Relaxed structures from a DFT study of a free-standing (110) film of 4 cation layers cut from rutile (P42/mnm) GeO2; bare

They can include metastable forms, forms that only their symmetry keeps from distorting, and reference structures, such as a clean host or a free molecule. Many lattices were held, and may come from another functional. Learned potentials proposed many of the starting structures, and made any amorphous part.

A film (8 Ge and 16 O atoms), relaxed in r2SCAN+rVV10:
24
Lattice="2.8746 0 0 0 6.2284 0 0 0 26" pbc="T T F"
O 2.873 3.127 7.024
Ge 1.436 3.126 8.095
O 1.436 1.169 8.194
O 1.436 5.083 8.193
Ge 2.873 0.011 8.491
O 2.873 3.127 9.469
O 2.873 0.009 10.291
Ge 2.874 3.123 11.315
O 1.436 1.902 11.423
O 1.436 4.344 11.427
Ge 1.436 0.008 11.548
O 2.874 0.01 12.715
O 2.874 3.121 13.285
Ge 1.436 3.121 14.452
O 1.436 1.228 14.577
O 1.436 5.015 14.573
Ge 2.874 0.007 14.685
O 2.874 3.123 15.709
O 2.874 0.005 16.531
Ge 2.874 3.122 17.509
O 1.436 1.964 17.805
O 1.437 4.279 17.808
Ge 1.437 0.007 17.905
O 2.874 0.008 18.976
